Relaxed point defects in HfO2 (Pca21)

Each is one defect in a periodic cell, named by the atoms that it adds and removes. Nearby atoms may have rearranged, and its site needn't be the most stable one. Unless it was free, the lattice is the bulk crystal's, which may come from another functional.

F in place of one O atom (FHf64O127, charge +1), relaxed in r2SCAN:
192
Lattice="0 10.0611 10.1195 0 10.0611 -10.1195 -10.4936 10.0611 0" pbc="T T T"
O -1.183 10.272 -8.856
O -3.841 14.904 -8.852
O -6.459 15.289 -8.849
O -1.88 12.929 -8.299
O -7.175 17.969 -8.288
Hf -0.177 8.894 -7.573
Hf -2.798 11.248 -7.576
Hf -5.425 13.924 -7.578
Hf -8.046 16.27 -7.578
O -1.415 10.258 -6.324
O -4.044 14.912 -6.318
O -6.669 15.283 -6.32
O -9.28 19.949 -6.332
O -0.707 7.896 -5.779
O -3.333 12.241 -5.773
O -5.957 12.922 -5.771
O -0.713 12.926 -5.793
O -8.584 17.268 -5.77
O -3.34 17.276 -5.782
O -5.955 17.946 -5.769
O -8.595 22.313 -5.819
Hf -2.455 8.893 -5.05
Hf -5.079 11.239 -5.048
Hf -7.702 13.922 -5.05
Hf -2.463 13.914 -5.036
Hf -10.329 16.269 -5.046
Hf -5.078 16.265 -5.044
Hf -7.7 18.929 -5.028
Hf -10.324 21.306 -5.048
O -1.208 5.22 -3.785
O -3.833 9.878 -3.789
O -6.456 10.255 -3.781
O -1.209 10.253 -3.794
O -9.084 14.905 -3.788
O -3.834 14.907 -3.786
O -6.458 15.279 -3.788
O -1.206 15.278 -3.794
O -9.079 19.945 -3.796
O -3.829 19.939 -3.788
O -6.451 20.306 -3.786
O -9.071 24.974 -3.783
O -1.918 17.943 -3.252
O -9.783 22.309 -3.259
O -7.16 22.973 -3.256
O -1.919 7.89 -3.248
O -4.543 12.241 -3.243
O -7.173 12.921 -3.237
O -1.918 12.917 -3.248
O -9.788 17.271 -3.242
O -4.543 17.268 -3.241
O -7.167 17.947 -3.237
Hf -0.174 3.857 -2.518
Hf -2.797 6.21 -2.518
Hf -5.424 8.887 -2.515
Hf -0.177 8.893 -2.522
Hf -8.04 11.237 -2.52
Hf -2.801 11.237 -2.518
Hf -5.425 13.919 -2.515
Hf -0.172 13.922 -2.517
Hf -8.048 16.263 -2.517
Hf -2.801 16.266 -2.517
Hf -5.418 18.95 -2.513
Hf -8.042 21.297 -2.517
O -1.417 5.21 -1.255
O -4.047 9.879 -1.258
O -1.421 10.25 -1.263
O -9.288 14.906 -1.256
O -4.048 14.91 -1.258
O -6.668 15.28 -1.26
O -1.421 15.283 -1.262
O -9.29 19.938 -1.263
O -4.037 19.939 -1.258
O -6.664 20.311 -1.257
O -9.29 24.974 -1.258
O -6.676 10.249 -1.245
O -0.703 2.85 -0.698
O -3.334 7.207 -0.711
O -5.961 7.89 -0.707
O -0.713 7.889 -0.717
O -8.608 12.226 -0.688
O -3.339 12.243 -0.713
O -5.973 12.917 -0.711
O -0.712 12.92 -0.717
O -8.581 17.264 -0.706
O -3.336 17.269 -0.711
O -5.957 17.949 -0.711
O -0.712 17.956 -0.721
O -8.58 22.304 -0.721
O -3.327 22.298 -0.714
O -5.955 22.98 -0.715
O -8.575 27.332 -0.711
Hf -10.357 11.171 -0.089
Hf -2.457 3.856 0.009
Hf -5.08 6.199 -0.002
Hf -7.698 8.885 0.023
Hf -2.453 8.894 0.01
Hf -5.074 11.241 0.011
Hf -7.71 13.917 0.002
Hf -2.455 13.924 0.012
Hf -10.324 16.277 0.002
Hf -5.085 16.265 0.014
Hf -2.459 18.94 0.015
Hf -7.698 18.951 0.014
Hf -10.323 21.302 0.009
Hf -5.075 21.3 0.014
Hf -7.702 23.98 0.015
Hf -10.324 26.334 0.008
O -1.243 5.265 1.273
O -3.826 9.881 1.272
O -9.069 9.977 1.259
O -6.432 10.243 1.289
O -1.204 10.255 1.267
O -9.124 14.867 1.286
O -3.841 14.909 1.27
O -6.478 15.269 1.269
O -1.21 15.29 1.271
O -9.077 19.939 1.27
O -3.82 19.946 1.272
O -6.449 20.31 1.273
O -9.082 24.979 1.271
O -4.55 7.205 1.806
O -1.928 7.906 1.825
O -4.556 12.242 1.819
F -9.826 12.268 1.836
O -7.216 12.901 1.814
O -1.923 12.926 1.816
O -9.796 17.259 1.817
O -4.546 17.27 1.814
O -7.168 17.947 1.82
O -1.921 17.962 1.818
O -9.787 22.306 1.813
O -4.529 22.309 1.814
O -7.162 22.982 1.815
O -9.779 27.36 1.8
Hf -2.825 6.229 2.531
Hf -5.402 8.877 2.547
Hf -0.174 8.894 2.538
Hf -2.797 11.245 2.54
Hf -5.433 13.921 2.542
Hf -0.176 13.923 2.541
Hf -8.053 16.27 2.542
Hf -2.804 16.27 2.54
Hf -5.42 18.951 2.545
Hf -8.047 21.301 2.543
Hf -0.245 3.987 2.583
Hf -7.951 11.187 2.584
O -1.425 5.232 3.795
O -4.042 9.882 3.803
O -6.652 10.236 3.815
O -1.419 10.255 3.795
O -9.305 14.929 3.815
O -4.056 14.909 3.796
O -6.68 15.274 3.801
O -1.426 15.285 3.802
O -9.292 19.944 3.797
O -4.04 19.945 3.798
O -6.665 20.314 3.803
O -9.295 24.977 3.799
O -3.333 12.242 4.35
O -5.971 12.902 4.331
O -0.709 12.924 4.348
O -8.576 17.277 4.345
O -3.333 17.27 4.346
O -5.953 17.953 4.347
O -8.581 22.302 4.349
O -0.707 7.896 4.351
Hf -2.455 8.895 5.063
Hf -5.066 11.242 5.082
Hf -7.705 13.918 5.074
Hf -2.453 13.924 5.071
Hf -10.316 16.292 5.093
Hf -5.077 16.272 5.074
Hf -7.696 18.955 5.07
Hf -10.324 21.302 5.07
O -1.212 10.249 6.325
O -3.83 14.911 6.328
O -6.452 15.277 6.33
O -9.077 19.94 6.324
O -4.537 12.24 6.876
O -1.916 12.921 6.878
O -9.781 17.267 6.879
O -4.543 17.268 6.882
O -7.164 17.95 6.875
O -9.794 22.288 6.894
Hf -0.183 8.875 7.575
Hf -2.803 11.244 7.593
Hf -5.421 13.92 7.6
Hf -8.033 16.267 7.607
O -1.409 10.252 8.85
O -9.294 19.912 8.839
O -4.04 14.904 8.857
O -6.662 15.276 8.859

N in place of one O atom (Hf32NO63, atomic moments summing to 0.7 μB), loosely relaxed in r2SCAN:
96
Lattice="10.4936 0 0 5.2468 -10.0611 0 5.2468 0 -10.1195" pbc="T T T"
Hf 15.914 -8.885 -10.112
Hf 13.288 -6.2 -10.115
Hf 18.533 -6.202 -10.113
Hf 10.664 -3.85 -10.118
Hf 15.911 -3.859 -10.11
Hf 8.047 -1.178 -10.114
Hf 13.289 -1.174 -10.113
O 14.543 -9.882 -8.853
O 19.798 -9.846 -8.851
O 17.147 -5.22 -8.851
O 9.264 -4.811 -8.861
O 14.524 -4.846 -8.85
O 6.664 -0.218 -8.856
O 11.919 -0.18 -8.853
O 11.897 -5.222 -8.847
N 11.209 -7.864 -8.311
O 16.437 -7.888 -8.298
O 8.571 -7.183 -8.291
O 13.79 -7.212 -8.306
O 5.941 -2.866 -8.298
O 11.202 -2.859 -8.306
O 8.577 -2.167 -8.294
O 13.824 -2.162 -8.304
Hf 12.974 -8.921 -7.576
Hf 18.196 -8.878 -7.582
Hf 15.565 -6.202 -7.579
Hf 10.291 -6.125 -7.565
Hf 7.684 -3.845 -7.583
Hf 12.947 -3.849 -7.577
Hf 5.081 -1.167 -7.59
Hf 10.331 -1.177 -7.577
O 9.088 -9.865 -6.327
O 14.349 -9.889 -6.307
O 6.445 -5.215 -6.323
O 11.701 -5.205 -6.312
O 9.055 -4.818 -6.302
O 14.322 -4.842 -6.324
O 6.459 -0.184 -6.327
O 11.714 -0.184 -6.327
O 7.169 -7.887 -5.77
O 9.794 -7.187 -5.765
O 15.041 -7.2 -5.775
O 7.159 -2.851 -5.771
O 12.416 -2.851 -5.774
O 4.543 -2.168 -5.777
O 9.796 -2.173 -5.768
O 12.44 -7.915 -5.725
Hf 10.675 -8.872 -5.052
Hf 15.915 -8.888 -5.054
Hf 5.416 -3.852 -5.051
Hf 13.298 -1.168 -5.057
Hf 8.04 -6.205 -5.045
Hf 13.289 -6.21 -5.049
Hf 10.67 -3.849 -5.037
Hf 8.048 -1.176 -5.046
O 9.288 -9.87 -3.796
O 14.536 -9.873 -3.788
O 6.665 -5.213 -3.792
O 11.913 -5.217 -3.786
O 9.29 -4.843 -3.786
O 14.535 -4.842 -3.794
O 6.663 -0.189 -3.792
O 11.912 -0.187 -3.802
O 5.955 -7.89 -3.245
O 11.195 -7.89 -3.231
O 8.575 -7.199 -3.238
O 13.824 -7.2 -3.244
O 5.954 -2.857 -3.241
O 11.204 -2.859 -3.236
O 3.332 -2.17 -3.245
O 8.582 -2.178 -3.247
Hf 7.706 -8.893 -2.533
Hf 12.945 -8.885 -2.525
Hf 5.074 -6.205 -2.526
Hf 10.323 -6.204 -2.517
Hf 7.7 -3.857 -2.523
Hf 12.951 -3.855 -2.52
Hf 5.08 -1.168 -2.526
Hf 10.324 -1.174 -2.523
O 9.083 -9.868 -1.263
O 14.314 -9.89 -1.273
O 6.455 -5.217 -1.26
O 11.703 -5.218 -1.26
O 3.835 -4.842 -1.264
O 9.078 -4.839 -1.26
O 1.225 -0.199 -1.28
O 6.453 -0.187 -1.262
O 7.16 -7.883 -0.722
O 12.409 -7.888 -0.71
O 4.523 -7.21 -0.744
O 9.787 -7.198 -0.706
O 1.921 -2.864 -0.706
O 7.167 -2.855 -0.715
O 4.544 -2.171 -0.718
O 9.793 -2.171 -0.711
Hf 5.422 -8.891 -0.041

N in place of one O atom (Hf32NO63, charge +2, atomic moments summing to 0.8 μB), loosely relaxed in r2SCAN:
96
Lattice="10.4936 0 0 5.2468 -10.0611 0 5.2468 0 -10.1195" pbc="T T T"
Hf 10.683 -8.855 -10.112
Hf 15.908 -8.891 -10.106
Hf 13.289 -6.215 -10.062
Hf 15.923 -3.865 -10.072
Hf 8.037 -1.191 -10.099
O 14.535 -9.889 -8.863
O 19.793 -9.843 -8.854
O 9.246 -4.823 -8.876
O 6.659 -0.184 -8.866
O 11.919 -0.184 -8.857
O 11.868 -5.212 -8.83
O 17.157 -5.249 -8.838
O 14.539 -4.816 -8.677
O 13.864 -7.26 -8.353
O 11.152 -2.819 -8.358
O 13.845 -2.109 -8.359
O 11.224 -7.884 -8.304
O 16.463 -7.912 -8.318
O 8.569 -7.215 -8.35
O 5.983 -2.83 -8.343
O 8.56 -2.168 -8.283
Hf 12.86 -3.683 -7.709
Hf 12.955 -8.913 -7.612
Hf 18.214 -8.913 -7.598
Hf 10.226 -6.255 -7.648
Hf 15.589 -6.311 -7.57
Hf 7.659 -3.848 -7.561
Hf 5.097 -1.171 -7.612
Hf 10.306 -1.138 -7.582
O 13.185 -5.253 -6.373
O 9.082 -9.918 -6.32
O 14.345 -9.858 -6.334
N 11.822 -5.317 -6.269
O 6.226 -5.085 -6.32
O 9.073 -4.873 -6.304
O 6.448 -0.255 -6.325
O 11.714 -0.154 -6.329
O 12.358 -2.826 -5.854
O 4.483 -2.313 -5.874
O 12.427 -8.035 -5.805
O 7.131 -7.805 -5.848
O 9.778 -7.245 -5.831
O 9.784 -2.136 -5.773
O 14.974 -7.167 -5.743
O 7.208 -2.839 -5.729
Hf 10.661 -8.927 -5.094
Hf 15.933 -8.856 -5.061
Hf 13.282 -1.186 -5.068
Hf 8.078 -6.232 -5.001
Hf 10.631 -3.756 -4.999
Hf 8.057 -1.133 -5.045
Hf 5.511 -3.749 -4.898
Hf 13.147 -6.538 -4.715
O 14.571 -4.938 -3.934
O 9.302 -9.868 -3.789
O 14.543 -9.841 -3.795
O 6.758 -5.178 -3.757
O 11.923 -5.137 -3.775
O 6.64 -0.177 -3.778
O 11.934 -0.165 -3.806
O 9.336 -4.822 -3.734
O 11.411 -7.713 -3.443
O 6.034 -7.842 -3.292
O 8.678 -7.234 -3.28
O 11.242 -2.786 -3.284
O 3.4 -2.213 -3.323
O 8.604 -2.145 -3.236
O 6.014 -2.839 -3.145
O 13.936 -7.273 -3.036
Hf 12.955 -8.957 -2.467
Hf 7.721 -8.888 -2.52
Hf 5.165 -6.178 -2.524
Hf 10.354 -6.187 -2.495
Hf 12.967 -3.826 -2.524
Hf 5.065 -1.149 -2.499
Hf 10.346 -1.139 -2.516
Hf 7.78 -3.829 -2.449
O 9.093 -9.881 -1.262
O 14.359 -9.858 -1.255
O 11.733 -5.21 -1.257
O 3.868 -4.824 -1.328
O 1.23 -0.163 -1.272
O 6.466 -0.187 -1.259
O 6.494 -5.203 -1.247
O 9.112 -4.85 -1.174
O 7.184 -7.863 -0.736
O 12.398 -7.892 -0.732
O 9.803 -7.216 -0.745
O 4.596 -7.143 -0.657
O 1.911 -2.855 -0.743
O 4.522 -2.178 -0.736
O 9.798 -2.183 -0.737
O 7.188 -2.866 -0.645
Hf 13.293 -6.191 -0.037
Hf 5.393 -3.865 -0.024
Hf 8.065 -1.152 -0.008

N in place of one O atom (Hf64NO127, charge -1), loosely relaxed in r2SCAN:
192
Lattice="0 10.0611 10.1195 0 10.0611 -10.1195 -10.4936 10.0611 0" pbc="T T T"
O -1.227 10.237 -8.867
O -3.833 14.908 -8.854
O -6.449 15.275 -8.855
O -9.078 19.864 -8.854
O -1.953 12.93 -8.302
O -7.154 17.934 -8.312
Hf -0.164 8.897 -7.596
Hf -2.791 11.235 -7.591
Hf -5.417 13.915 -7.586
Hf -8.04 16.266 -7.58
O -1.41 10.25 -6.33
O -4.042 14.905 -6.325
O -6.661 15.273 -6.322
O -9.276 19.917 -6.315
O -0.703 7.886 -5.776
O -3.323 12.236 -5.775
O -5.948 12.915 -5.781
O -8.57 17.26 -5.773
O -3.332 17.27 -5.774
O -5.954 17.94 -5.778
O -0.701 12.935 -5.743
O -8.547 22.277 -5.722
Hf -2.441 8.89 -5.058
Hf -5.066 11.238 -5.057
Hf -7.694 13.915 -5.054
Hf -2.444 13.924 -5.054
Hf -10.315 16.269 -5.053
Hf -5.07 16.266 -5.054
Hf -7.695 18.956 -5.06
Hf -10.311 21.299 -5.068
O -1.202 5.215 -3.797
O -3.823 9.876 -3.797
O -6.444 10.241 -3.804
O -1.201 10.249 -3.799
O -9.067 14.906 -3.793
O -3.827 14.908 -3.792
O -6.448 15.278 -3.789
O -1.201 15.28 -3.783
O -9.076 19.933 -3.79
O -3.829 19.934 -3.796
O -6.453 20.31 -3.789
O -9.076 24.966 -3.791
O -7.154 12.91 -3.264
O -1.915 7.889 -3.248
O -4.539 12.234 -3.248
O -1.922 12.923 -3.235
O -9.789 17.265 -3.247
O -4.541 17.266 -3.245
O -7.163 17.945 -3.245
O -1.916 17.946 -3.249
O -9.794 22.29 -3.234
O -7.168 22.986 -3.233
Hf -0.172 3.852 -2.524
Hf -2.793 6.205 -2.523
Hf -5.415 8.888 -2.526
Hf -0.167 8.888 -2.527
Hf -8.045 11.231 -2.534
Hf -2.793 11.238 -2.524
Hf -5.425 13.91 -2.517
Hf -0.174 13.916 -2.521
Hf -8.045 16.264 -2.516
Hf -2.793 16.268 -2.522
Hf -5.422 18.947 -2.524
Hf -8.046 21.297 -2.527
O -1.421 5.221 -1.269
O -4.037 9.874 -1.267
O -1.415 10.248 -1.267
O -6.653 10.251 -1.277
O -9.302 14.91 -1.262
O -4.046 14.905 -1.262
O -6.676 15.266 -1.255
O -1.421 15.275 -1.26
O -9.29 19.939 -1.265
O -4.054 19.937 -1.265
O -6.67 20.307 -1.264
O -9.289 24.964 -1.262
O -8.563 12.251 -0.777
O -0.73 2.849 -0.749
O -3.327 7.208 -0.72
O -5.949 7.884 -0.727
O -0.705 7.891 -0.717
O -3.324 12.235 -0.719
O -5.945 12.915 -0.716
O -0.703 12.917 -0.712
O -8.578 17.275 -0.725
O -3.331 17.264 -0.72
O -5.954 17.943 -0.717
O -0.705 17.94 -0.715
O -8.574 22.296 -0.715
O -3.337 22.297 -0.718
O -5.953 22.98 -0.715
O -8.573 27.318 -0.71
Hf -2.447 3.859 0.008
Hf -5.073 6.21 0.011
Hf -7.695 8.893 -0.002
Hf -2.449 8.887 0.007
Hf -5.073 11.233 0.007
Hf -7.708 13.898 0.035
Hf -2.447 13.916 0.007
Hf -10.319 16.266 0.014
Hf -5.074 16.263 0.011
Hf -7.7 18.949 0.004
Hf -2.45 18.952 0.004
Hf -10.318 21.296 0.006
Hf -5.078 21.297 0.004
Hf -7.696 23.98 0.005
Hf -10.321 26.325 0.011
Hf -10.291 11.283 0.06
O -1.203 5.216 1.258
O -3.826 9.875 1.264
O -6.451 10.24 1.253
O -1.203 10.247 1.263
O -3.819 14.906 1.267
O -9.046 14.957 1.26
O -6.433 15.285 1.274
O -1.202 15.273 1.267
O -9.074 19.94 1.262
O -3.838 19.933 1.263
O -6.454 20.309 1.264
O -9.072 24.962 1.268
O -4.535 7.207 1.812
O -1.914 7.887 1.812
N -9.753 12.243 1.802
O -4.522 12.235 1.809
O -7.108 12.92 1.812
O -1.911 12.916 1.811
O -9.783 17.282 1.816
O -4.536 17.268 1.815
O -1.91 17.943 1.812
O -7.159 17.954 1.81
O -9.786 22.295 1.813
O -4.55 22.289 1.814
O -7.164 22.978 1.811
O -9.794 27.306 1.829
Hf -0.15 3.82 2.53
Hf -2.787 6.2 2.538
Hf -5.425 8.891 2.534
Hf -0.17 8.889 2.537
Hf -2.791 11.233 2.534
Hf -8.091 11.258 2.522
Hf -5.407 13.917 2.537
Hf -0.168 13.917 2.536
Hf -8.033 16.272 2.541
Hf -2.789 16.27 2.536
Hf -5.415 18.951 2.533
Hf -8.04 21.297 2.533
O -1.431 5.247 3.822
O -4.03 9.872 3.792
O -6.633 10.237 3.809
O -1.413 10.248 3.794
O -9.273 14.903 3.8
O -4.029 14.91 3.801
O -6.652 15.283 3.798
O -1.412 15.279 3.793
O -9.282 19.937 3.79
O -4.036 19.935 3.794
O -6.66 20.308 3.79
O -9.287 24.963 3.799
O -0.701 7.892 4.344
O -3.328 12.236 4.336
O -0.706 12.916 4.336
O -8.576 17.268 4.348
O -3.325 17.269 4.343
O -5.95 17.947 4.34
O -8.572 22.297 4.335
O -5.938 12.926 4.354
Hf -2.445 8.885 5.068
Hf -5.074 11.231 5.062
Hf -7.689 13.921 5.069
Hf -2.447 13.915 5.063
Hf -10.324 16.261 5.063
Hf -5.071 16.266 5.065
Hf -7.694 18.948 5.064
Hf -10.319 21.296 5.058
O -1.2 10.249 6.32
O -3.826 14.906 6.326
O -6.448 15.281 6.327
O -9.076 19.936 6.315
O -9.785 22.302 6.848
O -4.547 12.237 6.875
O -1.921 12.914 6.861
O -9.788 17.267 6.879
O -4.536 17.268 6.868
O -7.163 17.949 6.871
Hf -0.168 8.898 7.608
Hf -2.796 11.234 7.595
Hf -5.419 13.917 7.597
Hf -8.046 16.269 7.597
O -1.448 10.215 8.832
O -4.044 14.91 8.856
O -6.667 15.278 8.856
O -9.269 19.932 8.851

N in place of one O atom (Hf64NO127, charge +1), loosely relaxed in r2SCAN:
192
Lattice="0 10.0611 10.1195 0 10.0611 -10.1195 -10.4936 10.0611 0" pbc="T T T"
O -1.174 10.282 -8.858
O -6.448 15.279 -8.856
O -9.102 19.874 -8.856
O -3.821 14.893 -8.85
O -1.806 12.886 -8.329
O -7.169 17.955 -8.295
Hf -0.191 8.868 -7.598
Hf -2.776 11.235 -7.584
Hf -5.413 13.918 -7.585
Hf -8.043 16.255 -7.585
O -1.41 10.246 -6.325
O -4.03 14.902 -6.319
O -6.663 15.264 -6.329
O -9.31 19.889 -6.306
O -6.647 20.232 -6.259
O -0.722 7.871 -5.796
O -3.319 12.24 -5.781
O -5.95 12.909 -5.788
O -0.694 12.934 -5.787
O -8.571 17.243 -5.765
O -3.336 17.274 -5.783
O -5.951 17.909 -5.77
O -8.556 22.231 -5.705
Hf -5.071 11.238 -5.057
Hf -7.698 13.911 -5.061
Hf -10.325 16.262 -5.062
Hf -2.445 8.898 -5.047
Hf -2.446 13.921 -5.044
Hf -5.067 16.245 -5.045
Hf -7.693 18.891 -4.991
Hf -10.326 21.316 -5.034
O -1.199 5.21 -3.793
O -3.833 9.88 -3.794
O -6.456 10.245 -3.8
O -1.209 10.25 -3.791
O -9.078 14.904 -3.803
O -3.828 14.898 -3.777
O -6.453 15.272 -3.791
O -1.206 15.28 -3.788
O -9.077 19.931 -3.785
O -3.828 19.943 -3.792
O -6.443 20.298 -3.766
O -9.077 24.96 -3.801
O -1.915 7.886 -3.25
O -7.162 12.919 -3.261
O -9.786 17.28 -3.265
O -7.148 22.97 -3.266
O -4.551 12.238 -3.241
O -1.919 12.915 -3.248
O -4.539 17.267 -3.245
O -7.15 17.941 -3.226
O -1.924 17.945 -3.242
O -9.796 22.295 -3.228
Hf -8.047 11.231 -2.561
Hf -0.175 3.835 -2.542
Hf -2.787 6.211 -2.516
Hf -5.421 8.895 -2.521
Hf -0.177 8.899 -2.524
Hf -2.805 11.238 -2.521
Hf -5.431 13.913 -2.511
Hf -0.176 13.92 -2.519
Hf -8.058 16.272 -2.541
Hf -2.805 16.268 -2.513
Hf -5.405 18.947 -2.501
Hf -8.041 21.296 -2.525
O -1.414 5.218 -1.263
O -4.05 9.879 -1.263
O -6.674 10.247 -1.261
O -1.427 10.264 -1.266
O -9.308 14.924 -1.287
O -6.679 15.313 -1.266
O -1.426 15.278 -1.26
O -9.291 19.944 -1.265
O -4.036 19.945 -1.261
O -6.666 20.307 -1.254
O -9.29 24.967 -1.269
O -4.063 14.905 -1.238
O -8.63 12.265 -0.86
O -0.725 2.839 -0.763
O -3.33 7.209 -0.714
O -5.954 7.887 -0.71
O -0.72 7.919 -0.715
O -3.368 12.248 -0.713
O -6.033 12.915 -0.696
O -0.721 12.923 -0.708
O -8.594 17.284 -0.742
O -3.349 17.266 -0.703
O -5.947 17.943 -0.705
O -0.71 17.943 -0.717
O -8.579 22.303 -0.722
O -3.333 22.303 -0.727
O -5.951 22.975 -0.726
O -8.576 27.321 -0.72
Hf -7.813 13.961 -0.1
Hf -2.438 3.855 -0.003
Hf -5.068 6.199 0.002
Hf -7.697 8.865 -0.005
Hf -2.466 8.906 0.004
Hf -10.284 11.241 -0.038
Hf -5.107 11.244 -0.007
Hf -2.456 13.918 0.007
Hf -10.335 16.31 0.006
Hf -5.091 16.255 0.03
Hf -7.698 18.949 0.001
Hf -2.449 18.955 -0.013
Hf -10.324 21.301 0.002
Hf -5.072 21.302 0.012
Hf -7.695 23.976 0.002
Hf -10.318 26.321 0.005
O -9.089 15.024 1.223
O -1.227 5.252 1.261
O -3.856 9.898 1.27
O -6.48 10.261 1.301
O -1.22 10.263 1.26
O -3.798 14.927 1.295
O -6.46 15.067 1.272
O -1.198 15.28 1.267
O -9.072 19.943 1.26
O -3.815 19.932 1.267
O -6.442 20.297 1.271
O -9.07 24.958 1.26
N -9.489 12.409 1.734
O -7.989 12.784 1.666
O -4.543 7.199 1.809
O -1.935 7.908 1.816
O -4.67 12.266 1.8
O -1.957 12.922 1.816
O -4.56 17.235 1.838
O -9.798 17.304 1.825
O -7.139 17.901 1.778
O -1.925 17.967 1.797
O -9.794 22.298 1.81
O -4.501 22.308 1.804
O -7.147 22.968 1.798
O -9.796 27.305 1.823
Hf -0.184 3.941 2.542
Hf -2.802 6.217 2.533
Hf -0.186 8.907 2.534
Hf -2.822 11.241 2.536
Hf -0.177 13.914 2.531
Hf -8.046 16.277 2.544
Hf -2.764 16.297 2.546
Hf -5.411 18.951 2.539
Hf -8.042 21.297 2.532
Hf -5.413 8.86 2.552
Hf -8.054 11.007 2.634
Hf -5.292 13.996 2.615
O -1.413 5.248 3.808
O -4.053 9.886 3.803
O -1.448 10.263 3.785
O -9.266 14.902 3.793
O -4.013 14.939 3.825
O -6.638 15.281 3.792
O -1.415 15.278 3.798
O -9.293 19.936 3.786
O -4.037 19.945 3.79
O -6.667 20.303 3.789
O -9.292 24.957 3.786
O -6.014 12.868 4.227
O -3.38 12.278 4.306
O -0.721 12.913 4.33
O -8.576 17.263 4.34
O -3.334 17.285 4.344
O -5.957 17.957 4.342
O -8.577 22.294 4.328
O -0.705 7.904 4.355
Hf -10.329 21.293 5.047
Hf -2.453 8.887 5.068
Hf -5.085 11.228 5.078
Hf -7.705 13.896 5.065
Hf -2.438 13.919 5.075
Hf -10.322 16.28 5.081
Hf -5.078 16.305 5.098
Hf -7.702 18.951 5.061
O -1.209 10.246 6.316
O -3.823 14.917 6.331
O -6.45 15.266 6.319
O -9.087 19.923 6.314
O -4.535 12.25 6.844
O -9.791 22.295 6.814
O -1.916 12.912 6.851
O -9.788 17.261 6.875
O -4.543 17.272 6.885
O -7.162 17.942 6.868
Hf -0.18 8.882 7.587
Hf -2.793 11.239 7.593
Hf -5.412 13.92 7.596
Hf -8.043 16.256 7.589
O -1.42 10.237 8.837
O -9.283 19.93 8.844
O -4.035 14.905 8.858
O -6.659 15.278 8.85
